Relaxed structures from a DFT study of an adlayer of CH3CH(CH3)O on Si-terminated C49-TiSi2(021) (axes a < c < b)

They can include metastable forms and reference structures, such as a clean host or a free molecule. Learned potentials proposed many of the starting structures, and made any amorphous part.

A slab (C27H63O9Si60Ti30), relaxed in rev-vdW-DF2 with the first 50 atoms held:
189
Lattice="11.7086 0 0 -1.6479 11.592 0 0 0 27.5" pbc="T T F"
Si 1.822 2.099 6
Si 10.859 4.418 6
Si 8.188 6.736 6
Si 5.517 9.055 6
Si 2.845 11.373 6
Si 8.806 2.053 6.371
Si 6.135 4.371 6.371
Si 3.464 6.689 6.371
Si 0.793 9.008 6.371
Si 9.83 11.326 6.371
Ti 7.108 0.096 7.026
Ti 4.437 2.414 7.026
Ti 1.766 4.732 7.026
Ti -0.906 7.051 7.026
Ti 8.132 9.369 7.026
Ti 11.299 2.226 7.299
Ti 8.627 4.544 7.299
Ti 5.956 6.863 7.299
Ti 3.285 9.181 7.299
Ti 0.614 11.499 7.299
Si 9.6 0.269 7.954
Si 6.929 2.587 7.954
Si 4.258 4.906 7.954
Si 1.586 7.224 7.954
Si -1.085 9.543 7.954
Si 4.876 0.222 8.325
Si 2.205 2.541 8.325
Si -0.466 4.859 8.325
Si 8.571 7.177 8.325
Si 5.9 9.496 8.325
Si 0.732 0.844 9.162
Si 9.77 3.162 9.162
Si 7.098 5.481 9.162
Si 4.427 7.799 9.162
Si 1.756 10.117 9.162
Si 7.717 0.797 9.533
Si 5.045 3.115 9.533
Si 2.374 5.434 9.533
Si -0.297 7.752 9.533
Si 8.74 10.07 9.533
Ti 3.347 1.158 10.188
Ti 0.676 3.477 10.188
Ti 9.713 5.795 10.188
Ti 7.042 8.114 10.188
Ti 4.371 10.432 10.188
Ti 10.209 0.97 10.46
Ti 7.538 3.289 10.46
Ti 4.866 5.607 10.46
Ti 2.195 7.926 10.46
Ti -0.476 10.244 10.46
Si 5.843 1.338 11.171
Si 3.191 3.654 11.178
Si 0.498 5.987 11.192
Si 9.547 8.309 11.183
Si 6.871 10.6 11.185
Si 1.102 1.279 11.446
Si 10.141 3.602 11.429
Si 7.456 5.902 11.462
Si 4.781 8.21 11.456
Si 2.115 10.531 11.463
Si 8.663 1.861 12.258
Si 6.024 4.214 12.336
Si 3.315 6.506 12.324
Si 0.667 8.855 12.344
Si 9.698 11.198 12.317
Si 3.91 1.789 12.924
Si 7.606 8.73 12.945
Si 4.905 11.064 12.927
Si 1.278 4.142 12.953
Si 10.241 6.505 12.969
Ti 11.195 2.147 13.15
Ti 8.566 4.435 13.199
Ti 5.812 6.744 13.209
Ti 3.183 9.034 13.208
Ti 0.482 11.402 13.196
Ti 6.538 2.098 13.619
Ti 3.896 4.392 13.664
Ti 1.172 6.75 13.68
Ti 10.265 9.148 13.655
Ti 7.576 11.323 13.654
Si 10.94 4.523 14.236
Si 1.794 2.147 14.27
Si 5.488 9.104 14.297
Si 2.759 11.362 14.287
Si 8.052 6.693 14.351
Si 9.028 2.252 14.516
Si 0.001 0.091 14.804
Si 6.432 4.586 14.843
Si 3.679 6.856 14.783
Si 1.109 9.317 14.866
H 10.287 7.835 15.138
H 6.883 0.419 15.26
H 7.853 9.903 15.275
H 4.289 2.919 15.351
H 1.611 6.009 15.532
H -0.043 6.822 15.654
H 6.232 2.054 15.804
O 4.332 0.339 15.878
O 1.678 2.613 15.884
H 3.373 4.449 15.872
O 10.869 4.542 15.925
O 8.002 7.252 15.942
O 5.344 9.518 15.938
H 7.151 11.506 15.867
H 9.659 9.343 16.021
C 6.568 1.035 16.117
C 10.089 8.338 16.119
C 3.837 3.488 16.187
C 0.754 6.301 16.195
C 7.507 10.497 16.153
O 3.625 6.636 16.45
O 0.065 0.177 16.522
O 6.513 4.733 16.546
H -0.659 8.413 16.613
O 1.369 9.249 16.569
H 0.985 4.265 16.739
C 5.417 0.352 16.8
H 7.444 1.168 16.756
C 2.759 2.652 16.82
C 0.207 5.024 16.781
H 9.626 6.393 16.835
C 9.142 7.378 16.791
C 6.444 9.689 16.836
H 8.39 10.644 16.777
H 3.087 1.618 16.946
H 9.4 1.671 16.909
H 4.645 3.788 16.853
H 1.191 7.007 16.902
H 6.87 8.7 17
H 4.047 10.9 16.982
H 0.115 2.139 17.131
H 9.145 4.257 17.115
H 6.043 7.145 17.158
H 7.086 2.906 17.32
H 0.871 11.058 17.429
C 11.442 1.184 17.511
H 3.772 8.414 17.457
C 7.059 3.952 17.631
C 3.945 7.348 17.649
C 9.961 1.363 17.804
C 1.045 10.021 17.753
H 5.056 2.134 17.971
C 8.462 4.385 17.961
C 5.379 7.059 18.02
H -1.121 9.763 18.036
C 5.069 1.053 18.103
H 9.515 0.466 18.247
C 2.397 3.247 18.18
H 2.458 4.338 18.156
C -0.242 5.149 18.23
C 8.749 7.811 18.203
C 6.041 10.242 18.201
H 5.861 11.32 18.205
H 8.45 5.43 18.278
H 8.574 8.892 18.269
H 10.71 5.925 18.388
H 5.436 6.027 18.35
H 3.161 10.112 18.369
H 4.101 0.744 18.503
H 9.869 2.171 18.539
H 1.405 2.964 18.531
H 7.846 7.291 18.538
C -0.176 9.485 18.502
H 11.064 4.194 18.595
H -0.099 8.39 18.587
H 5.152 9.736 18.593
H 1.477 0.666 18.742
H 2.005 7.015 18.651
C 0.397 0.82 18.837
H 8.829 3.797 18.815
H 5.156 4.009 18.795
H 0.629 5.401 18.848
C 3.078 6.853 18.803
H 5.715 7.702 18.847
C 2.169 9.946 18.786
H 5.834 0.818 18.859
H 3.126 2.889 18.923
C 6.244 4.026 18.936
H 9.56 7.575 18.906
H 6.863 10.047 18.91
H 3.26 5.782 18.964
H 10.001 11.501 19.247
H 2.152 8.973 19.28
H 6.502 4.922 19.516
H -0.175 9.886 19.525
H 0.227 1.625 19.568
H 6.516 3.153 19.55
H 1.985 10.699 19.568
H 3.376 7.368 19.729

A slab (C27H63O9Si60Ti30), relaxed in rev-vdW-DF2 with the first 50 atoms held:
189
Lattice="11.7086 0 0 -1.6479 11.592 0 0 0 27.5" pbc="T T F"
Si 1.822 2.099 6
Si 10.859 4.418 6
Si 8.188 6.736 6
Si 5.517 9.055 6
Si 2.845 11.373 6
Si 8.806 2.053 6.371
Si 6.135 4.371 6.371
Si 3.464 6.689 6.371
Si 0.793 9.008 6.371
Si 9.83 11.326 6.371
Ti 7.108 0.096 7.026
Ti 4.437 2.414 7.026
Ti 1.766 4.732 7.026
Ti -0.906 7.051 7.026
Ti 8.132 9.369 7.026
Ti 11.299 2.226 7.299
Ti 8.627 4.544 7.299
Ti 5.956 6.863 7.299
Ti 3.285 9.181 7.299
Ti 0.614 11.499 7.299
Si 9.6 0.269 7.954
Si 6.929 2.587 7.954
Si 4.258 4.906 7.954
Si 1.586 7.224 7.954
Si -1.085 9.543 7.954
Si 4.876 0.222 8.325
Si 2.205 2.541 8.325
Si -0.466 4.859 8.325
Si 8.571 7.177 8.325
Si 5.9 9.496 8.325
Si 0.732 0.844 9.162
Si 9.77 3.162 9.162
Si 7.098 5.481 9.162
Si 4.427 7.799 9.162
Si 1.756 10.117 9.162
Si 7.717 0.797 9.533
Si 5.045 3.115 9.533
Si 2.374 5.434 9.533
Si -0.297 7.752 9.533
Si 8.74 10.07 9.533
Ti 3.347 1.158 10.188
Ti 0.676 3.477 10.188
Ti 9.713 5.795 10.188
Ti 7.042 8.114 10.188
Ti 4.371 10.432 10.188
Ti 10.209 0.97 10.46
Ti 7.538 3.289 10.46
Ti 4.866 5.607 10.46
Ti 2.195 7.926 10.46
Ti -0.476 10.244 10.46
Si 5.847 1.335 11.168
Si 3.184 3.659 11.182
Si 0.511 5.988 11.194
Si 9.542 8.302 11.193
Si 6.866 10.606 11.179
Si 1.104 1.271 11.441
Si 10.145 3.603 11.43
Si 7.453 5.915 11.452
Si 4.781 8.207 11.471
Si 2.115 10.528 11.46
Si 8.666 1.876 12.254
Si 6.01 4.216 12.323
Si 3.326 6.514 12.342
Si 0.657 8.847 12.347
Si 9.697 11.172 12.304
Si 3.922 1.797 12.926
Si 4.907 11.058 12.936
Si 1.253 4.149 12.967
Si 10.277 6.484 13.002
Si 7.579 8.76 12.967
Ti 11.215 2.131 13.151
Ti 8.526 4.448 13.154
Ti 5.852 6.731 13.23
Ti 3.158 9.052 13.225
Ti 0.492 11.395 13.177
Ti 6.535 2.099 13.612
Ti 7.57 11.363 13.621
Ti 3.886 4.395 13.67
Ti 1.195 6.757 13.709
Ti 10.224 9.099 13.673
Si 1.836 2.16 14.25
Si 10.844 4.466 14.251
Si 8.184 6.766 14.295
Si 5.445 9.074 14.329
Si 2.762 11.394 14.302
Si 9.045 2.292 14.509
Si 0.019 0.033 14.74
Si 6.418 4.548 14.814
Si 3.708 6.881 14.815
Si 1.029 9.311 14.85
H 7.732 10.108 15.201
H 6.879 0.449 15.266
H 4.32 3.026 15.402
H 1.463 5.58 15.449
H -0.981 8.311 15.582
H 9.109 9.162 15.634
H 6.207 2.09 15.752
H 3.294 4.507 15.847
H 8.702 0.08 15.907
O 4.339 0.379 15.891
O 1.703 2.557 15.883
O 10.655 4.676 15.915
O 8.125 7.031 15.95
O 5.336 9.535 15.962
C 6.567 1.091 16.105
H 0.291 6.85 16.083
C 7.436 10.665 16.125
C 3.802 3.586 16.207
C 9.865 8.625 16.222
C 0.893 5.963 16.335
O 0.057 0.048 16.423
O 6.532 4.682 16.512
O 3.7 6.696 16.495
O 0.965 9.66 16.525
H 7.451 1.267 16.727
H 0.627 3.909 16.742
H 8.357 10.773 16.692
C 5.427 0.404 16.809
C 2.766 2.696 16.831
C 0.038 4.823 16.826
H 9.914 6.539 16.766
C 9.214 7.385 16.8
C 6.461 9.767 16.814
H 8.966 3.442 16.867
H 4.566 3.953 16.894
H 6.972 8.81 16.938
H 10.274 9.348 16.929
H 3.159 1.69 16.979
H 1.678 6.25 17.033
H 6.182 7.269 16.961
H 4.081 10.957 16.983
H 0.242 1.923 17.229
H 2.035 8.104 17.302
H 6.633 2.821 17.37
C 0.005 0.908 17.567
H 9.559 1.288 17.596
C 6.955 3.831 17.598
H 3.956 8.392 17.621
C 8.45 3.856 17.742
C 4.161 7.317 17.701
C 1.394 8.906 17.675
H 8.778 4.893 17.848
C 5.629 7.086 17.881
H -0.317 7.569 17.876
H 2.016 0.29 18.03
H 4.956 2.144 18.047
C 5.069 1.063 18.137
H 2.297 4.378 18.131
H 5.796 6.046 18.119
C 2.354 3.288 18.177
C 8.738 7.564 18.24
H 3.055 10.207 18.205
C 6.069 10.27 18.205
H 5.928 11.356 18.242
C 10.358 0.944 18.263
C -0.403 4.938 18.283
H 8.231 8.525 18.395
C 1.05 0.385 18.538
H 10.559 5.715 18.467
H 8.052 6.758 18.519
C 0.235 8.305 18.454
H 4.145 0.658 18.559
H 1.408 2.901 18.563
H 8.754 3.296 18.639
H 10.895 3.983 18.634
H 5.159 9.782 18.574
H 6.015 7.701 18.706
C 2.177 9.756 18.662
H 8.445 11.556 18.683
H -0.457 9.089 18.787
H 5.877 0.872 18.86
H 3.135 3.031 18.911
H 5.237 4.247 18.938
H 0.473 5.173 18.903
C 3.446 6.716 18.914
H 2.355 6.8 18.886
H 9.591 7.539 18.928
H 6.877 10.029 18.912
H -0.903 10.977 18.881
C 6.329 4.138 18.968
H 3.705 5.654 19.006
H 10.425 1.655 19.103
H 1.541 10.542 19.086
H 1.149 1.025 19.427
H 0.616 7.803 19.357
H 6.761 5.024 19.452
H 2.514 9.126 19.497
H 6.553 3.273 19.614
H 3.802 7.22 19.827

A slab (C27H63O9Si60Ti30), relaxed in rev-vdW-DF2 with the first 50 atoms held:
189
Lattice="11.7086 0 0 -1.6479 11.592 0 0 0 27.5" pbc="T T F"
Si 1.822 2.099 6
Si 10.859 4.418 6
Si 8.188 6.736 6
Si 5.517 9.055 6
Si 2.845 11.373 6
Si 8.806 2.053 6.371
Si 6.135 4.371 6.371
Si 3.464 6.689 6.371
Si 0.793 9.008 6.371
Si 9.83 11.326 6.371
Ti 7.108 0.096 7.026
Ti 4.437 2.414 7.026
Ti 1.766 4.732 7.026
Ti -0.906 7.051 7.026
Ti 8.132 9.369 7.026
Ti 11.299 2.226 7.299
Ti 8.627 4.544 7.299
Ti 5.956 6.863 7.299
Ti 3.285 9.181 7.299
Ti 0.614 11.499 7.299
Si 9.6 0.269 7.954
Si 6.929 2.587 7.954
Si 4.258 4.906 7.954
Si 1.586 7.224 7.954
Si -1.085 9.543 7.954
Si 4.876 0.222 8.325
Si 2.205 2.541 8.325
Si -0.466 4.859 8.325
Si 8.571 7.177 8.325
Si 5.9 9.496 8.325
Si 0.732 0.844 9.162
Si 9.77 3.162 9.162
Si 7.098 5.481 9.162
Si 4.427 7.799 9.162
Si 1.756 10.117 9.162
Si 7.717 0.797 9.533
Si 5.045 3.115 9.533
Si 2.374 5.434 9.533
Si -0.297 7.752 9.533
Si 8.74 10.07 9.533
Ti 3.347 1.158 10.188
Ti 0.676 3.477 10.188
Ti 9.713 5.795 10.188
Ti 7.042 8.114 10.188
Ti 4.371 10.432 10.188
Ti 10.209 0.97 10.46
Ti 7.538 3.289 10.46
Ti 4.866 5.607 10.46
Ti 2.195 7.926 10.46
Ti -0.476 10.244 10.46
Si 5.839 1.331 11.178
Si 3.185 3.657 11.181
Si 0.51 5.982 11.191
Si 9.54 8.302 11.197
Si 6.871 10.607 11.191
Si 1.112 1.258 11.448
Si 10.136 3.604 11.428
Si 7.462 5.93 11.454
Si 4.792 8.22 11.471
Si 2.127 10.521 11.462
Si 8.642 1.879 12.242
Si 6.005 4.234 12.304
Si 3.33 6.525 12.328
Si 0.662 8.839 12.341
Si 9.704 11.159 12.299
Si 3.887 1.801 12.977
Si 1.265 4.106 12.967
Si 10.27 6.482 13.02
Si 4.923 11.058 12.987
Ti 11.194 2.11 13.133
Si 7.578 8.787 13.051
Ti 8.528 4.466 13.168
Ti 5.86 6.749 13.223
Ti 3.182 9.052 13.235
Ti 0.522 11.364 13.19
Ti 6.487 2.128 13.59
Ti 7.584 11.411 13.634
Ti 3.875 4.417 13.652
Ti 1.184 6.737 13.679
Ti 10.217 9.078 13.668
Si 10.889 4.459 14.225
Si 1.747 2.067 14.293
Si 8.182 6.783 14.339
Si 2.83 11.404 14.313
Si 5.478 9.043 14.412
Si 9.019 2.335 14.482
Si -1.594 11.546 14.747
Si 6.366 4.593 14.758
Si 3.708 6.862 14.787
Si 1.033 9.253 14.836
H 6.88 1.081 15.263
H 6.265 11.376 15.305
H 4.031 3.267 15.399
H 1.505 5.722 15.405
H -1.089 8.362 15.537
H 8.045 11.104 15.665
H 5.687 2.369 15.817
H 9.034 9.266 15.81
O 1.594 2.411 15.93
O 10.802 4.536 15.908
H 0.131 6.863 15.917
O 4.452 0.153 15.962
O 8.115 6.997 16.021
C 6.357 1.556 16.116
O 5.501 9.366 16.081
C 7.017 11.204 16.094
C 0.85 6.095 16.238
H 3.002 4.521 16.255
C 9.822 8.654 16.273
C 3.576 3.593 16.37
O 6.392 4.403 16.435
O -1.316 11.569 16.418
O 3.682 7.065 16.468
O 0.99 9.524 16.512
H 8.674 0.503 16.721
H 3.234 1.508 16.731
H 7.134 1.993 16.749
H 0.864 4.039 16.745
C 5.553 0.494 16.801
H 10.209 1.873 16.813
C 2.701 2.458 16.834
C 0.161 4.875 16.792
H 9.957 6.569 16.783
C 9.224 7.385 16.842
H 7.413 9.194 16.766
C 6.604 9.933 16.809
H 9.081 4.465 16.907
H 1.554 6.539 16.931
H 4.496 11.172 16.911
H 4.433 3.776 17.015
H 10.366 9.28 16.981
H 4.862 5.577 17.227
H 2.225 8.074 17.279
C 11.254 0.129 17.602
C 4.307 6.435 17.602
H 6.073 7.646 17.578
H 8.767 11.015 17.551
C 10.72 1.542 17.73
H 8.385 3.021 17.671
C 8.439 4.117 17.718
C 7.059 4.713 17.664
H 7.12 5.803 17.706
C 1.547 8.843 17.654
H -0.16 2.234 17.893
H -0.193 7.578 17.962
H 3.223 10.152 17.956
H 5.019 2.114 18.138
C 5.136 1.03 18.171
C -0.297 5.004 18.243
H 2.554 5.275 18.231
C 2.275 2.599 18.293
C 5.259 7.399 18.262
C 8.812 7.566 18.303
C 6.296 10.233 18.292
H 10.634 5.754 18.401
H 8.027 8.318 18.412
H 4.204 0.598 18.532
H 1.58 3.422 18.473
C 0.456 8.245 18.524
H 4.717 8.311 18.528
C 2.38 9.757 18.521
H 5.232 10.426 18.462
H 10.024 1.614 18.582
H 11.034 4.044 18.611
C 3.27 5.995 18.632
H 6.851 11.127 18.612
H -0.224 11.21 18.553
H 1.817 1.674 18.652
H 8.9 4.367 18.684
H 5.215 4.31 18.834
H 8.459 6.633 18.756
C -1.278 11.318 18.837
H 5.927 0.805 18.904
H 3.163 2.789 18.912
C 6.301 4.206 18.899
H 0.563 5.291 18.863
H 9.677 7.908 18.884
H 1.771 10.577 18.923
H 2.726 6.86 19.029
H -0.151 9.037 18.976
H 6.582 9.416 18.963
H 6.539 3.154 19.101
H 5.676 6.961 19.183
H 0.9 7.666 19.348
H 10.085 10.361 19.251
H 2.77 9.186 19.379
H 3.775 5.52 19.486
H 0.29 0.474 19.639
H 6.638 4.788 19.772

A slab (C27H63O9Si60Ti30), relaxed in rev-vdW-DF2 with the first 50 atoms held:
189
Lattice="11.7086 0 0 -1.6479 11.592 0 0 0 27.5" pbc="T T F"
Si 1.822 2.099 6
Si 10.859 4.418 6
Si 8.188 6.736 6
Si 5.517 9.055 6
Si 2.845 11.373 6
Si 8.806 2.053 6.371
Si 6.135 4.371 6.371
Si 3.464 6.689 6.371
Si 0.793 9.008 6.371
Si 9.83 11.326 6.371
Ti 7.108 0.096 7.026
Ti 4.437 2.414 7.026
Ti 1.766 4.732 7.026
Ti -0.906 7.051 7.026
Ti 8.132 9.369 7.026
Ti 11.299 2.226 7.299
Ti 8.627 4.544 7.299
Ti 5.956 6.863 7.299
Ti 3.285 9.181 7.299
Ti 0.614 11.499 7.299
Si 9.6 0.269 7.954
Si 6.929 2.587 7.954
Si 4.258 4.906 7.954
Si 1.586 7.224 7.954
Si -1.085 9.543 7.954
Si 4.876 0.222 8.325
Si 2.205 2.541 8.325
Si -0.466 4.859 8.325
Si 8.571 7.177 8.325
Si 5.9 9.496 8.325
Si 0.732 0.844 9.162
Si 9.77 3.162 9.162
Si 7.098 5.481 9.162
Si 4.427 7.799 9.162
Si 1.756 10.117 9.162
Si 7.717 0.797 9.533
Si 5.045 3.115 9.533
Si 2.374 5.434 9.533
Si -0.297 7.752 9.533
Si 8.74 10.07 9.533
Ti 3.347 1.158 10.188
Ti 0.676 3.477 10.188
Ti 9.713 5.795 10.188
Ti 7.042 8.114 10.188
Ti 4.371 10.432 10.188
Ti 10.209 0.97 10.46
Ti 7.538 3.289 10.46
Ti 4.866 5.607 10.46
Ti 2.195 7.926 10.46
Ti -0.476 10.244 10.46
Si 5.846 1.34 11.193
Si 3.174 3.666 11.182
Si 0.509 5.969 11.181
Si 9.535 8.294 11.176
Si 6.878 10.619 11.182
Si 4.801 8.223 11.45
Si 2.122 10.558 11.435
Si 1.083 1.276 11.461
Si 10.122 3.577 11.462
Si 7.466 5.895 11.452
Si 8.664 1.886 12.341
Si 6.004 4.198 12.315
Si 3.358 6.543 12.327
Si 0.636 8.819 12.254
Si 9.703 11.177 12.331
Si 1.22 4.113 12.931
Si 10.275 6.424 12.944
Si 7.594 8.768 12.927
Si 3.871 1.845 12.978
Si 4.956 11.072 12.971
Ti 11.156 2.117 13.224
Ti 8.51 4.425 13.202
Ti 5.875 6.742 13.188
Ti 3.171 9.078 13.154
Ti 0.515 11.4 13.187
Ti 3.885 4.445 13.637
Ti 10.215 9.065 13.624
Ti 6.509 2.09 13.674
Ti 1.253 6.719 13.652
Ti 7.585 11.38 13.678
Si 2.872 11.452 14.238
Si 1.714 2.116 14.329
Si 8.172 6.794 14.292
Si 5.438 9.036 14.289
Si 10.777 4.447 14.362
Si 1.007 9.233 14.503
Si 9.007 2.273 14.849
Si 6.38 4.614 14.763
Si 3.813 6.942 14.822
Si -1.621 11.564 14.827
H 1.48 5.275 15.187
H 4.007 3.228 15.257
H 10.613 7.465 15.302
H 7.888 9.77 15.311
H 6.937 1.147 15.516
H 5.446 2.205 15.741
H 0.835 6.928 15.774
H 9.894 9.102 15.75
O 4.364 0.002 15.914
O 1.601 2.637 15.933
O 8.088 7.236 15.927
O 5.303 9.545 15.893
H 7.084 11.332 15.882
O 10.715 5.002 15.971
C 1.194 5.914 16.055
C 10.276 8.118 16.123
C 6.164 1.533 16.23
H 3.287 4.659 16.178
C 7.499 10.337 16.177
C 3.706 3.65 16.25
O 6.501 4.475 16.419
O 0.124 0.191 16.533
O 8.894 2.483 16.53
O 4.148 6.928 16.523
H 2.095 6.035 16.644
H -0.55 8.332 16.736
C 5.44 0.339 16.8
H 3.173 1.661 16.802
C 2.725 2.665 16.816
H 4.636 3.713 16.806
C 0.143 5.173 16.821
C 9.175 7.387 16.842
C 6.385 9.552 16.821
H 8.343 10.539 16.834
H 4.46 11.073 16.773
H 6.726 2.142 16.938
H 1.809 8.367 16.882
H 0.936 10.756 16.924
H 0.537 4.177 17.023
H 9.554 6.388 17.046
H 6.693 8.509 16.964
H -0.197 2.476 17.313
H 3.2 9.381 17.25
H 9.794 0.831 17.353
H 8.759 4.873 17.414
H -1.403 9.9 17.359
H 6.439 6.204 17.519
C 2.619 8.523 17.607
C -1.122 10.919 17.615
C 9.5 1.833 17.669
C 6.63 5.134 17.678
C 3.503 7.303 17.756
C 0.367 10.966 17.837
C 10.73 2.604 18.067
H 2.867 6.452 18.075
H -0.167 6.948 18.097
H 8.579 9.081 18.117
H 6.051 11.278 18.078
H 2.301 0.367 18.2
C 4.984 0.527 18.24
H 10.445 3.652 18.163
C 8.022 4.872 18.22
C -0.132 5.854 18.168
C 8.762 8.008 18.172
C 6.008 10.19 18.151
C 2.345 3.02 18.25
H 2.026 4.066 18.348
H 4.367 1.418 18.388
H 4.598 4.809 18.486
H 5.506 7.743 18.526
H 5.01 9.905 18.489
H 1.55 2.373 18.634
H 7.862 7.528 18.573
H 2.165 8.762 18.58
H 0.645 10.235 18.612
H 2.782 11.243 18.596
H 7.515 1.698 18.657
H 5.737 3.45 18.697
H 8.037 3.881 18.662
C 5.64 4.547 18.689
H 10.658 5.503 18.651
H 0.703 5.607 18.844
H 5.869 0.634 18.881
C 8.581 1.721 18.903
H 3.226 2.9 18.898
C 4.511 7.497 18.905
H 9.575 7.85 18.898
H 6.726 9.877 18.925
H 8.801 11.243 18.878
C 9.895 11.215 18.947
H 11.103 2.273 19.045
H 8.29 5.588 19.009
H 0.186 0.56 19.393
H 8.821 0.799 19.452
H 4.595 6.6 19.524
H 8.75 2.543 19.61
H 4.183 8.313 19.563
H 10.158 10.401 19.641
H 5.901 4.903 19.697

A slab (C30H70O10Si60Ti30), relaxed in rev-vdW-DF2 with the first 50 atoms held:
200
Lattice="11.7086 0 0 -1.6479 11.592 0 0 0 27.5" pbc="T T F"
Si 1.822 2.099 6
Si 10.859 4.418 6
Si 8.188 6.736 6
Si 5.517 9.055 6
Si 2.845 11.373 6
Si 8.806 2.053 6.371
Si 6.135 4.371 6.371
Si 3.464 6.689 6.371
Si 0.793 9.008 6.371
Si 9.83 11.326 6.371
Ti 7.108 0.096 7.026
Ti 4.437 2.414 7.026
Ti 1.766 4.732 7.026
Ti -0.906 7.051 7.026
Ti 8.132 9.369 7.026
Ti 11.299 2.226 7.299
Ti 8.627 4.544 7.299
Ti 5.956 6.863 7.299
Ti 3.285 9.181 7.299
Ti 0.614 11.499 7.299
Si 9.6 0.269 7.954
Si 6.929 2.587 7.954
Si 4.258 4.906 7.954
Si 1.586 7.224 7.954
Si -1.085 9.543 7.954
Si 4.876 0.222 8.325
Si 2.205 2.541 8.325
Si -0.466 4.859 8.325
Si 8.571 7.177 8.325
Si 5.9 9.496 8.325
Si 0.732 0.844 9.162
Si 9.77 3.162 9.162
Si 7.098 5.481 9.162
Si 4.427 7.799 9.162
Si 1.756 10.117 9.162
Si 7.717 0.797 9.533
Si 5.045 3.115 9.533
Si 2.374 5.434 9.533
Si -0.297 7.752 9.533
Si 8.74 10.07 9.533
Ti 3.347 1.158 10.188
Ti 0.676 3.477 10.188
Ti 9.713 5.795 10.188
Ti 7.042 8.114 10.188
Ti 4.371 10.432 10.188
Ti 10.209 0.97 10.46
Ti 7.538 3.289 10.46
Ti 4.866 5.607 10.46
Ti 2.195 7.926 10.46
Ti -0.476 10.244 10.46
Si 5.849 1.342 11.181
Si 3.178 3.661 11.181
Si 0.506 5.979 11.181
Si 9.544 8.298 11.181
Si 6.872 10.616 11.181
Si 1.089 1.268 11.454
Si 10.126 3.586 11.455
Si 7.455 5.904 11.454
Si 4.784 8.223 11.454
Si 2.112 10.541 11.454
Si 8.68 1.892 12.328
Si 6.008 4.21 12.328
Si 3.337 6.529 12.328
Si 0.666 8.847 12.328
Si 9.703 11.166 12.328
Si 3.894 1.811 12.924
Si 1.223 4.129 12.924
Si 10.26 6.447 12.924
Si 7.589 8.766 12.924
Si 4.918 11.084 12.924
Ti 11.176 2.114 13.192
Ti 8.504 4.432 13.192
Ti 5.833 6.751 13.192
Ti 3.162 9.069 13.192
Ti 0.491 11.388 13.192
Ti 6.565 2.107 13.654
Ti 3.893 4.426 13.654
Ti 1.222 6.744 13.654
Ti 10.26 9.062 13.654
Ti 7.588 11.381 13.654
Si 1.75 2.139 14.284
Si 10.787 4.457 14.284
Si 8.116 6.776 14.284
Si 5.444 9.094 14.284
Si 2.773 11.413 14.284
Si 9.084 2.297 14.818
Si 6.413 4.616 14.818
Si 3.741 6.934 14.818
Si 1.07 9.252 14.818
Si -1.601 11.571 14.818
H 6.802 0.639 15.219
H 4.131 2.958 15.219
H 1.46 5.276 15.22
H 10.498 7.594 15.22
H 7.826 9.913 15.219
H 6.082 2.258 15.792
H 3.411 4.577 15.793
H 0.74 6.894 15.793
H 9.777 9.213 15.792
H 7.106 11.531 15.792
O 4.275 0.365 15.88
O 1.604 2.683 15.88
O 10.641 5.002 15.88
O 7.97 7.321 15.88
O 5.298 9.639 15.88
C 6.456 1.249 16.082
C 3.785 3.567 16.082
C 1.114 5.886 16.082
C 10.151 8.204 16.082
C 7.48 10.523 16.082
O -0.001 0.195 16.514
O 9.037 2.513 16.514
O 6.365 4.832 16.514
O 3.694 7.151 16.513
O 1.022 9.469 16.513
H 7.335 1.408 16.701
H 4.664 3.726 16.701
H 1.993 6.044 16.702
H -0.679 8.362 16.702
H 8.359 10.681 16.701
C 5.381 0.477 16.774
C 2.709 2.795 16.774
C 0.038 5.113 16.774
C 9.075 7.431 16.774
C 6.404 9.751 16.774
H 3.091 1.79 16.935
H 0.419 4.109 16.936
H 9.457 6.427 16.935
H 6.786 8.746 16.936
H 4.115 11.065 16.936
H 2.552 0.058 17.326
H -0.119 2.375 17.327
H 8.918 4.693 17.328
H 6.247 7.013 17.326
H 3.576 9.332 17.326
H 9.772 0.819 17.4
H 7.1 3.137 17.4
H 4.429 5.456 17.399
H 1.76 7.775 17.399
H -0.912 10.093 17.399
C 9.558 1.845 17.691
C 6.886 4.163 17.691
C 4.215 6.482 17.69
C 1.545 8.8 17.69
C -1.127 11.119 17.69
H 4.981 2.19 18.047
H 2.309 4.508 18.046
H -0.364 6.825 18.046
H 8.675 9.144 18.047
H 6.004 11.463 18.046
C 1.797 0.202 18.102
C 5.023 1.104 18.115
C 10.835 2.52 18.102
C 2.351 3.422 18.115
C 8.162 4.839 18.102
C -0.32 5.74 18.115
C 5.491 7.158 18.101
C 8.717 8.059 18.115
C 2.82 9.477 18.101
C 6.047 10.378 18.115
H 1.585 1.256 18.262
H 10.623 3.575 18.262
H 7.95 5.894 18.259
H 5.279 8.213 18.259
H 2.607 10.531 18.259
H 4.072 0.755 18.524
H 1.401 3.072 18.523
H 10.438 5.389 18.524
H 7.767 7.708 18.524
H 5.096 10.027 18.524
H 7.569 1.698 18.697
H 4.897 4.016 18.697
H 2.227 6.332 18.697
H -0.444 8.651 18.697
H 8.594 10.971 18.697
H 5.801 0.843 18.848
H 3.129 3.161 18.847
H 0.458 5.48 18.847
H 9.495 7.798 18.848
H 6.825 10.117 18.847
C 8.631 1.823 18.92
C 5.959 4.142 18.919
C 3.288 6.46 18.919
C 0.618 8.777 18.919
C 9.655 11.096 18.919
H 11.202 2.124 19.057
H 8.529 4.444 19.058
H 5.859 6.763 19.056
H 3.188 9.082 19.056
H 0.518 11.397 19.055
H 11.415 0.405 19.531
H 8.743 2.724 19.531
H 6.07 5.044 19.529
H 3.398 7.362 19.529
H 0.728 9.679 19.53
H 8.936 0.975 19.551
H 6.265 3.296 19.552
H 3.596 5.615 19.552
H 0.924 7.931 19.551
H 9.961 10.249 19.551
